Relaxed point defects in Na2W2O7 (Cmce)

Each is one defect in a periodic cell, named by the atoms that it adds and removes. Nearby atoms may have rearranged, and its site needn't be the most stable one. Unless it was free, the lattice is the bulk crystal's, which may come from another functional.

F in place of one O atom (FNa64O223W64, charge +1), relaxed in r2SCAN:
352
Lattice="14.4298 11.8783 0 14.4298 -11.8783 0 0 11.8783 -14.7348" pbc="T T T"
O 14.423 1.656 -14.703
Na 12.606 5.943 -14.732
Na 19.821 5.949 -14.732
O 10.809 7.589 -14.708
O 18.024 7.617 -14.704
Na 1.786 11.888 -14.721
O 7.209 13.532 -14.706
O 14.438 13.529 -14.707
O 21.628 13.531 -14.696
O 10.818 19.472 -14.708
O 18.032 19.474 -14.705
O 14.424 4.49 -14.316
O 3.6 10.427 -14.312
O 10.815 10.424 -14.312
O 25.245 10.426 -14.317
O 18.023 10.452 -14.285
O 7.209 16.364 -14.316
O 14.435 16.355 -14.312
O 21.623 16.357 -14.306
W 14.42 2.945 -13.482
W 3.598 8.881 -13.48
W 10.809 8.876 -13.485
W 18.026 8.896 -13.472
W 25.246 8.88 -13.486
W 7.208 14.82 -13.484
W 14.433 14.812 -13.487
W 21.62 14.814 -13.473
Na 10.81 3.904 -12.452
Na 18.026 3.905 -12.451
Na 7.198 9.838 -12.453
Na 14.384 9.797 -12.454
Na 21.644 9.827 -12.457
Na 10.806 15.79 -12.455
Na 18.055 15.836 -12.503
Na 14.42 21.721 -12.45
O 12.972 -0.063 -12.358
O 15.87 -0.065 -12.354
O 12.953 2.777 -12.435
O 15.885 2.779 -12.435
O 5.056 5.88 -12.362
O 9.357 5.872 -12.359
O 12.264 5.868 -12.356
O 16.583 5.887 -12.359
O 19.481 5.877 -12.358
O 23.796 5.877 -12.363
O 2.132 8.71 -12.434
O 5.063 8.716 -12.432
O 9.342 8.713 -12.44
O 12.273 8.712 -12.436
O 16.559 8.743 -12.422
O 19.492 8.725 -12.43
O 23.779 8.717 -12.442
O 26.714 8.713 -12.438
O 5.754 11.815 -12.359
O 8.646 11.807 -12.359
O 13.002 11.821 -12.378
O 23.073 11.822 -12.351
F 15.889 11.887 -12.352
O 8.675 14.648 -12.434
O 12.971 14.65 -12.44
O 15.899 14.633 -12.421
O 20.153 14.639 -12.413
O 5.743 14.655 -12.438
O 23.085 14.655 -12.429
O 12.276 17.749 -12.35
O 16.572 17.749 -12.36
O 20.167 11.797 -12.343
O 10.813 13.352 -11.556
O 10.812 1.489 -11.53
O 18.025 1.494 -11.527
O 7.204 7.43 -11.517
O 14.42 7.434 -11.52
O 21.636 7.431 -11.523
O 18.007 13.379 -11.502
O 14.425 19.305 -11.515
W 23.44 6.975 -11.055
W 5.389 12.913 -11.053
W 8.983 12.911 -11.054
W 12.576 12.911 -11.081
W 12.628 1.037 -11.05
W 16.224 1.037 -11.048
W 5.405 6.977 -11.048
W 9.01 6.973 -11.05
W 12.616 6.969 -11.049
W 16.225 6.982 -11.047
W 19.834 6.973 -11.046
W 19.867 12.914 -11.048
W 23.461 12.917 -11.048
W 12.614 18.864 -11.049
W 16.226 18.852 -11.049
W 16.253 13.104 -10.899
O 14.421 1.494 -10.574
O 3.597 7.426 -10.581
O 10.813 7.427 -10.58
O 18.03 7.436 -10.577
O 25.243 7.439 -10.587
O 14.435 13.339 -10.597
O 7.202 13.366 -10.574
O 21.625 13.364 -10.56
O 12.264 11.811 -9.769
O 12.262 -0.061 -9.744
O 16.579 -0.063 -9.74
O 9.34 2.771 -9.668
O 12.273 2.778 -9.666
O 16.564 2.779 -9.664
O 19.497 2.775 -9.667
Na 21.639 3.901 -9.651
O 5.744 5.87 -9.738
O 8.657 5.876 -9.739
O 12.97 5.874 -9.737
O 15.871 5.882 -9.739
O 20.19 5.873 -9.74
O 23.095 5.874 -9.745
O 1.46 8.708 -9.662
O 5.738 8.711 -9.661
O 8.673 8.718 -9.667
O 12.954 8.717 -9.664
O 15.887 8.734 -9.665
O 20.176 8.718 -9.661
O 23.108 8.715 -9.665
O 27.388 8.726 -9.667
O 5.046 11.813 -9.744
O 9.372 11.818 -9.749
O 19.46 11.847 -9.727
O 23.794 11.816 -9.74
O 16.579 11.863 -9.745
O 12.303 14.637 -9.69
O 9.367 14.65 -9.678
O 15.889 17.742 -9.738
O 12.959 17.776 -9.725
Na 7.219 3.922 -9.647
Na 14.42 3.903 -9.648
Na 3.595 9.843 -9.649
Na 10.807 9.829 -9.648
Na 18.06 9.805 -9.635
Na 25.244 9.842 -9.645
O 16.536 14.636 -9.65
O 19.472 14.685 -9.637
Na 14.348 15.882 -9.635
W 14.423 -2.996 -8.618
W 10.808 2.94 -8.619
W 18.032 2.943 -8.619
W 7.208 8.882 -8.619
W 14.419 8.88 -8.62
W 21.645 8.876 -8.617
W 10.834 14.81 -8.635
W 18.041 14.833 -8.575
O 14.427 -1.452 -7.783
O 10.811 4.483 -7.783
O 18.034 4.486 -7.783
O 25.264 4.475 -7.802
O 7.211 10.428 -7.789
O 14.416 10.43 -7.793
O 21.647 10.422 -7.785
O 3.611 4.486 -7.743
O 14.42 -4.283 -7.396
Na 9.03 -0.002 -7.358
Na 12.609 0.005 -7.371
Na 16.245 0.004 -7.371
Na 19.823 0.005 -7.373
O 10.813 1.652 -7.399
O 18.034 1.653 -7.399
Na 9.001 5.946 -7.367
Na 12.633 5.931 -7.361
Na 16.216 5.936 -7.366
Na 19.854 5.935 -7.365
Na 23.436 5.932 -7.368
Na 1.78 5.969 -7.36
Na 5.437 5.966 -7.36
Na 27.057 5.953 -7.351
O 7.214 7.597 -7.395
O 14.424 7.592 -7.399
O 21.648 7.588 -7.395
Na 9.03 11.874 -7.365
Na 12.607 11.879 -7.366
O 10.827 13.528 -7.411
O 18.055 13.546 -7.372
O 18.033 -1.651 -7.339
O 10.82 -1.65 -7.336
O 7.2 4.291 -7.342
O 14.425 4.289 -7.339
O 21.647 4.286 -7.343
O 10.824 10.231 -7.344
O 18.027 10.24 -7.343
Na 16.212 11.827 -7.274
Na 19.841 11.854 -7.341
O 14.436 16.175 -7.343
O 7.204 1.459 -6.966
O 14.427 1.458 -6.957
O 21.646 1.456 -6.96
O 3.607 7.394 -6.963
O 10.823 7.399 -6.959
O 18.034 7.403 -6.96
O 25.244 7.397 -6.953
O 14.439 13.344 -6.984
W 10.82 -2.939 -6.115
W 18.036 -2.942 -6.121
W 7.209 3 -6.121
W 14.428 2.999 -6.118
W 21.646 2.998 -6.12
W 10.824 8.942 -6.121
W 18.034 8.945 -6.121
W 14.432 14.88 -6.126
Na 14.427 -3.904 -5.08
O 9.354 -2.774 -5.07
O 12.287 -2.779 -5.067
O 16.57 -2.779 -5.074
O 19.503 -2.778 -5.077
Na 10.822 2.036 -5.084
Na 18.038 2.036 -5.088
Na 25.25 2.031 -5.085
O 1.471 3.158 -5.089
O 5.74 3.159 -5.08
O 8.677 3.161 -5.079
O 12.962 3.161 -5.071
O 15.896 3.162 -5.073
O 20.178 3.162 -5.075
O 23.114 3.16 -5.077
O 27.397 3.156 -5.082
Na 7.217 7.976 -5.08
Na 14.428 7.974 -5.079
Na 21.648 7.974 -5.081
O 9.358 9.103 -5.076
O 12.291 9.104 -5.077
O 16.57 9.105 -5.077
O 19.5 9.1 -5.077
O 12.979 -5.881 -4.99
O 15.881 -5.88 -4.994
O 5.054 0.056 -4.989
O 9.368 0.066 -4.991
O 12.273 0.063 -5
O 16.584 0.063 -5.002
O 19.486 0.06 -5.003
O 23.801 0.064 -4.995
Na 3.613 2.019 -5.024
O 5.76 6.003 -4.992
O 8.663 6 -4.996
O 12.976 6.004 -4.992
O 15.88 6.006 -4.998
O 20.192 6.006 -4.997
O 23.097 6 -4.996
O 12.28 11.943 -4.997
O 16.586 11.948 -4.972
O 14.43 -1.497 -4.155
O 21.644 -1.493 -4.157
O 3.606 4.444 -4.154
O 10.821 4.444 -4.151
O 18.037 4.444 -4.152
O 25.255 4.444 -4.153
O 7.214 -1.492 -4.15
O 14.434 10.387 -4.149
W 12.625 -6.976 -3.678
W 16.234 -6.974 -3.68
W 5.412 -1.04 -3.676
W 9.019 -1.034 -3.681
W 12.626 -1.033 -3.689
W 16.234 -1.037 -3.694
W 19.841 -1.035 -3.692
W 23.448 -1.035 -3.686
W 5.41 4.905 -3.681
W 9.018 4.904 -3.685
W 12.625 4.903 -3.684
W 16.232 4.904 -3.69
W 19.842 4.904 -3.69
W 23.448 4.901 -3.686
W 12.626 10.844 -3.685
W 16.233 10.84 -3.664
O 14.431 -7.44 -3.22
O 10.825 -1.489 -3.212
O 18.036 -1.494 -3.219
O 7.212 4.443 -3.217
O 14.43 4.445 -3.213
O 21.644 4.444 -3.216
O 10.823 10.387 -3.216
O 18.037 10.379 -3.206
O 12.276 -5.874 -2.371
O 16.582 -5.871 -2.374
O 5.762 0.063 -2.371
O 8.666 0.066 -2.373
O 12.981 0.071 -2.383
O 15.881 0.065 -2.385
O 20.189 0.069 -2.385
O 23.093 0.064 -2.377
O 5.057 6.005 -2.373
O 9.368 6.005 -2.378
O 12.273 6 -2.373
O 16.583 6.001 -2.378
O 19.49 6 -2.378
O 23.799 6.002 -2.378
O 12.975 11.945 -2.377
O 15.878 11.935 -2.354
Na 14.429 -9.845 -2.279
Na 10.824 -3.902 -2.287
Na 18.037 -3.904 -2.292
O 5.75 -2.78 -2.295
O 8.683 -2.774 -2.292
O 12.968 -2.762 -2.273
O 15.897 -2.774 -2.288
O 20.176 -2.774 -2.295
O 23.108 -2.775 -2.294
Na 7.212 2.036 -2.284
Na 14.428 2.035 -2.306
Na 21.647 2.034 -2.29
O 2.141 3.162 -2.298
O 5.071 3.163 -2.295
O 9.354 3.162 -2.293
O 12.288 3.16 -2.288
O 16.569 3.157 -2.292
O 19.503 3.158 -2.293
O 23.784 3.161 -2.293
O 26.718 3.161 -2.294
Na 10.821 7.976 -2.289
Na 18.038 7.971 -2.285
O 12.962 9.103 -2.294
O 15.894 9.099 -2.291
W 18.036 3.007 -1.251
W 7.217 -2.941 -1.248
W 14.437 -2.926 -1.235
W 21.641 -2.935 -1.249
W 3.605 3.003 -1.247
W 10.82 2.999 -1.247
W 25.251 2.997 -1.249
W 14.425 8.937 -1.246
O 7.218 -4.484 -0.41
O 14.43 -4.47 -0.4
O 21.641 -4.479 -0.413
O 3.606 1.461 -0.409
O 10.82 1.456 -0.406
O 18.035 1.472 -0.392
O 25.246 1.455 -0.41
O 14.419 7.394 -0.407
Na 16.237 0.001 -0.071
O 10.816 -7.593 -0.026
O 18.034 -7.584 -0.027
Na 9.024 -5.95 -0.006
Na 16.244 -5.935 0.001
O 7.211 -1.651 -0.026
O 14.452 -1.634 -0.008
O 21.636 -1.645 -0.025
Na 5.421 0.001 0.001
Na 8.996 0.001 -0.002
Na 12.623 -0.011 -0.037
Na 19.848 -0.005 -0.035
Na 23.429 0 -0.002
Na 27.067 0 -0.002
O 10.823 4.288 -0.025
O 18.033 4.309 -0.041
Na 9.028 5.94 -0.006
Na 12.603 5.944 0.001
Na 16.242 5.96 -0.008
Na 19.827 5.96 -0.005
O 14.425 10.226 -0.025

F in place of one O atom (FNa24O83W24, charge +1), loosely relaxed in HSE06:
132
Lattice="0 11.8783 0 -10.8224 5.9392 0 0 0 14.7348" pbc="T T T"
O -10.814 7.597 0.031
O -3.629 7.608 0.046
O -7.229 13.568 0.036
O -10.815 10.409 0.445
O -7.229 4.504 0.482
O -3.63 10.419 0.47
W -10.818 8.866 1.254
W -3.631 8.873 1.275
W -7.226 14.826 1.274
Na -7.2 9.889 2.22
O -1.457 2.759 2.292
Na -3.614 3.897 2.257
O -9.355 8.682 2.31
O -5.093 8.693 2.327
O -2.167 8.702 2.313
Na -0.039 9.798 2.27
O -5.762 14.645 2.311
O -8.687 14.66 2.319
F -9.35 5.945 2.392
O -5.088 5.867 2.392
O -2.169 5.879 2.391
O -8.671 11.826 2.381
O -5.783 11.82 2.376
O -1.426 11.814 2.359
O -7.246 7.432 3.237
O -0.007 7.417 3.213
O -3.616 13.339 3.182
W -1.841 1.026 3.645
W -5.389 6.972 3.687
W -1.801 6.978 3.684
W -9.024 12.915 3.685
W -5.432 12.91 3.679
W -8.995 7.162 3.836
O -10.811 7.391 4.122
O -3.621 7.418 4.165
O -7.222 13.363 4.158
O -2.123 2.748 5.028
O -8.676 5.923 4.977
O -5.787 5.902 4.996
O -1.464 5.894 4.995
O -9.368 11.813 4.985
O -5.067 11.815 4.977
O -2.158 11.816 4.956
O -5.048 14.636 5.047
Na -0.077 3.994 5.108
O -8.708 8.69 5.08
O -5.778 8.731 5.087
O -1.47 8.709 5.053
Na -3.593 9.86 5.095
O -9.367 14.65 5.059
Na -7.185 15.745 5.103
W -3.582 2.928 6.081
W -7.203 8.892 6.148
W -0.009 8.88 6.097
O -3.58 4.475 6.886
O -0.005 10.432 6.897
O -7.202 10.423 6.962
O -7.195 7.616 7.35
O -0.009 7.619 7.332
O -3.583 13.546 7.317
O -7.22 4.282 7.395
Na -5.388 5.908 7.395
Na -1.797 5.95 7.394
O -10.808 10.225 7.4
O -3.607 10.216 7.4
Na -9.046 11.913 7.392
Na -5.373 11.903 7.385
Na -1.807 11.878 7.378
Na -9.031 5.888 7.456
O -10.803 7.41 7.775
O -3.613 7.403 7.798
O -7.211 13.344 7.783
W -10.814 8.942 8.619
W -3.607 8.941 8.626
W -7.213 14.878 8.617
O -5.747 3.164 9.649
Na -3.597 2.019 9.66
O -1.457 3.161 9.652
O -5.757 5.984 9.745
O -1.459 5.989 9.748
Na -7.207 7.95 9.722
Na -0.003 7.957 9.671
O -9.351 9.102 9.653
O -5.074 9.106 9.657
O -2.145 9.101 9.666
O -9.363 11.932 9.746
O -5.063 11.934 9.745
O -2.139 11.928 9.741
O -8.675 15.04 9.655
O -8.669 5.988 9.754
O -3.605 4.44 10.59
O -7.213 10.386 10.591
O -10.818 16.314 10.592
W -5.408 4.89 11.049
W -9.017 10.837 11.048
W -5.408 10.839 11.047
W -1.801 10.835 11.048
W -1.801 4.894 11.051
W -9.016 16.766 11.054
O -7.213 4.434 11.508
O -10.819 10.376 11.504
O -3.605 10.384 11.507
O -5.069 5.989 12.349
O -1.456 11.934 12.347
Na -0.002 2.018 12.419
O -5.07 3.161 12.434
O -2.142 3.163 12.437
O -9.361 5.988 12.351
O -2.144 5.99 12.354
Na -3.602 7.958 12.439
O -8.674 9.096 12.427
O -5.749 9.1 12.43
O -8.677 11.93 12.352
O -5.753 11.932 12.351
Na -7.214 13.895 12.433
O -9.358 15.04 12.442
O -1.461 9.118 12.46
W -3.607 3 13.471
W -7.212 8.945 13.466
W -10.816 14.887 13.488
O -7.214 7.415 14.312
O -0.003 7.412 14.319
O -3.605 13.342 14.302
O -3.61 4.278 14.694
Na -9.009 5.941 14.667
Na -5.408 5.932 14.704
Na -1.817 5.941 14.722
O -7.217 10.233 14.678
Na -9.011 11.892 14.713
Na -5.425 11.897 14.714
Na -1.808 11.865 14.701
O -10.796 16.167 14.713

F in place of one O atom (FNa24O83W24, atomic moments summing to 1 μB), relaxed in HSE06:
132
Lattice="0 11.8783 0 -10.8224 5.9392 0 0 0 14.7348" pbc="T T T"
Na -9.016 5.948 0.002
Na -5.398 5.936 0.009
Na -1.809 5.93 0.007
O -10.806 7.587 0.033
O -3.607 7.595 0.028
Na -5.418 11.882 0
Na -1.796 11.875 -0.001
O -7.228 13.55 0.032
O -7.224 4.488 0.44
O -10.812 10.397 0.434
O -3.605 10.41 0.418
W -3.599 8.874 1.248
W -10.821 8.859 1.259
W -7.228 14.823 1.258
Na -7.198 9.866 2.25
O -1.482 2.759 2.258
Na -3.608 3.911 2.286
F -9.401 5.93 2.337
O -9.363 8.697 2.317
O -5.058 8.717 2.293
O -2.13 8.706 2.277
Na -0.02 9.862 2.304
O -8.691 14.666 2.298
O -5.766 14.656 2.295
O -5.016 5.861 2.368
O -2.128 5.878 2.385
O -8.68 11.829 2.376
O -5.769 11.827 2.374
O -1.497 11.796 2.371
O -7.171 7.417 3.185
O 0.001 7.445 3.233
O -3.63 13.387 3.221
W -1.82 1.02 3.677
W -5.41 6.967 3.652
W -1.809 6.983 3.685
W -9.024 12.92 3.684
W -5.419 12.92 3.679
W -8.993 7.137 3.842
O -0.074 1.515 4.141
O -3.599 7.45 4.13
O -7.226 13.38 4.137
O -8.701 5.887 4.984
O -5.75 5.89 4.976
O -1.464 5.895 4.996
O -9.361 11.816 4.984
O -5.086 11.821 4.982
O -2.176 11.809 4.985
O -2.182 2.784 5.063
Na -0.07 3.952 5.084
O -8.698 8.721 5.097
O -5.739 8.72 5.104
O -1.459 8.72 5.073
Na -3.598 9.859 5.073
O -5.097 14.644 5.086
O -9.356 14.651 5.083
Na -7.205 15.789 5.072
W -3.629 2.938 6.115
W -7.191 8.885 6.13
W -0.001 8.877 6.115
O -3.618 4.478 6.941
O 0 10.416 6.942
O -7.191 10.416 6.958
O -7.204 7.605 7.341
O -0.006 7.6 7.338
O -3.608 13.538 7.338
O -7.22 4.277 7.397
Na -9.022 5.911 7.409
Na -5.412 5.934 7.357
Na -1.804 5.94 7.372
O -10.82 10.215 7.399
O -3.604 10.212 7.403
Na -9.036 11.889 7.367
Na -5.383 11.892 7.367
Na -1.814 11.883 7.354
O -10.814 7.4 7.796
O -3.609 7.399 7.809
O -7.215 13.338 7.799
W -10.82 8.939 8.621
W -3.604 8.94 8.629
W -7.215 14.878 8.62
Na -3.603 2.022 9.652
O -5.75 3.164 9.655
O -1.46 3.161 9.66
O -5.758 5.987 9.746
O -1.456 5.987 9.748
Na -7.209 7.956 9.677
Na 0 7.96 9.657
O -9.353 9.104 9.654
O -5.07 9.106 9.662
O -2.143 9.101 9.671
O -9.363 11.93 9.745
O -5.062 11.932 9.747
O -2.142 11.927 9.745
O -8.676 15.042 9.661
O -8.671 5.99 9.757
O -3.605 4.442 10.589
O -7.212 10.384 10.586
O -10.819 16.317 10.594
W -5.409 4.891 11.049
W -9.016 10.834 11.046
W -5.408 10.836 11.049
W -1.801 4.892 11.051
W -1.8 10.836 11.052
W -9.016 16.769 11.058
O -7.212 4.436 11.511
O -10.818 10.377 11.507
O -3.604 10.386 11.51
O -5.069 3.16 12.43
O -2.141 3.161 12.433
O -9.359 5.984 12.361
O -5.066 5.987 12.351
O -2.144 5.987 12.354
Na -10.82 7.961 12.448
Na -3.601 7.959 12.449
O -8.674 9.096 12.424
O -5.747 9.1 12.427
O -8.673 11.927 12.351
O -5.757 11.929 12.353
O -1.454 11.935 12.351
Na -7.214 13.899 12.448
O -9.358 15.038 12.438
O -1.461 9.114 12.453
W -3.606 2.996 13.47
W -7.211 8.939 13.464
W -10.817 14.881 13.485
O -7.209 7.402 14.291
O 0 7.399 14.302
O -3.606 13.334 14.29
O -3.607 4.27 14.693
O -7.214 10.218 14.683
Na -9.012 11.877 14.731
O -10.802 16.154 14.711

F in place of one O atom (FNa24O83W24, charge -1), relaxed in HSE06:
132
Lattice="0 11.8783 0 -10.8224 5.9392 0 0 0 14.7348" pbc="T T T"
Na -1.781 5.922 0.025
Na -5.361 5.958 0.004
Na -8.984 11.881 0.002
Na -1.762 11.893 0.034
O -7.207 13.547 0.029
O -10.704 7.609 0.145
Na -8.964 5.978 0.153
O -3.561 10.41 0.345
O -7.186 4.485 0.398
O -10.764 10.404 0.505
W -3.56 8.881 1.195
W -7.206 14.836 1.243
W -10.757 8.887 1.37
O -5.043 8.731 2.182
O -1.456 2.793 2.309
Na -3.598 3.942 2.309
O -4.928 5.921 2.28
O -2.114 8.734 2.265
Na -7.126 9.862 2.284
O -5.751 11.85 2.339
O -8.679 11.863 2.348
O -8.675 14.703 2.276
O -5.749 14.682 2.285
O -2.09 5.897 2.378
F -9.284 6.025 2.436
O -1.514 11.812 2.359
Na -10.781 15.931 2.364
O -9.332 8.804 2.485
O -7.163 7.295 3.061
O -10.816 13.438 3.227
O -3.625 13.408 3.229
W -5.427 6.937 3.622
W -1.789 1.016 3.701
W -1.814 7.022 3.671
W -9.025 12.946 3.662
W -5.401 12.926 3.661
W -8.889 7.254 4.029
O -0.068 1.446 4.149
O -3.594 7.479 4.099
O -7.22 13.388 4.114
O -5.688 5.768 4.892
O -5.846 8.599 4.884
O -9.397 11.838 4.945
O -5.074 11.806 4.945
O -1.478 5.944 4.999
Na -3.691 9.804 5.035
O -2.194 11.787 4.983
Na -7.215 15.807 5.044
O -2.194 2.772 5.095
Na -0.163 3.997 5.106
O -8.674 5.902 5.072
O -1.455 8.75 5.086
O -5.113 14.623 5.107
O -9.346 14.672 5.085
O -9.151 8.636 5.463
W -7.35 8.706 5.958
W -3.648 2.91 6.137
W -10.814 14.817 6.12
O -7.274 10.367 6.563
O -3.636 4.44 6.986
O -10.815 16.338 6.983
Na -5.426 5.931 7.285
O -7.175 7.559 7.297
Na -9.011 11.8 7.279
Na -5.482 11.783 7.278
Na -1.835 11.854 7.329
O -10.817 13.518 7.321
O -3.637 13.492 7.342
O -7.211 4.23 7.4
O -0.086 4.282 7.437
Na -9.023 5.93 7.415
Na -1.817 5.934 7.359
O -3.619 10.181 7.39
O -0.041 1.443 7.834
O -3.602 7.374 7.818
O -7.228 13.289 7.834
W -0.022 2.991 8.637
W -3.602 8.921 8.626
W -7.214 14.843 8.633
Na -3.611 1.993 9.635
Na -7.203 7.948 9.592
O -9.352 9.107 9.638
Na -10.81 13.887 9.625
O -1.463 3.136 9.711
O -5.751 5.958 9.728
O -5.061 9.082 9.672
O -2.137 9.097 9.664
O -9.354 11.92 9.726
O -5.055 11.898 9.718
O -2.138 11.918 9.748
O -8.672 15.037 9.675
O -5.753 15.012 9.675
O -8.663 5.994 9.777
O -1.457 5.977 9.753
O -3.597 4.424 10.595
O -7.202 10.371 10.569
O -10.81 16.319 10.604
W -5.401 4.88 11.044
W -9.007 10.826 11.029
W -5.399 10.822 11.037
W -1.792 4.877 11.054
W -1.789 10.837 11.06
W -9.007 16.77 11.076
O -7.203 4.432 11.52
O -10.805 10.379 11.509
O -3.594 10.38 11.508
O -5.054 5.991 12.333
O -8.654 11.92 12.332
O -5.747 11.931 12.33
O -5.055 3.16 12.443
O -9.352 5.975 12.386
O -2.136 5.97 12.361
Na -3.578 7.954 12.435
O -8.665 9.092 12.415
O -5.735 9.106 12.424
O -1.447 11.943 12.356
O -9.346 15.036 12.447
O -2.118 3.154 12.453
Na -10.791 7.955 12.535
O -1.444 9.125 12.465
Na -7.201 13.898 12.454
W -3.59 2.994 13.481
W -7.202 8.937 13.457
W -10.8 14.888 13.5
O -7.191 7.395 14.268
O -10.803 13.337 14.3
O -3.591 13.332 14.302
O -3.582 4.267 14.701
O -3.534 7.591 14.717
O -7.214 10.209 14.683
Na -5.396 11.869 14.73
O -10.772 16.157 14.73
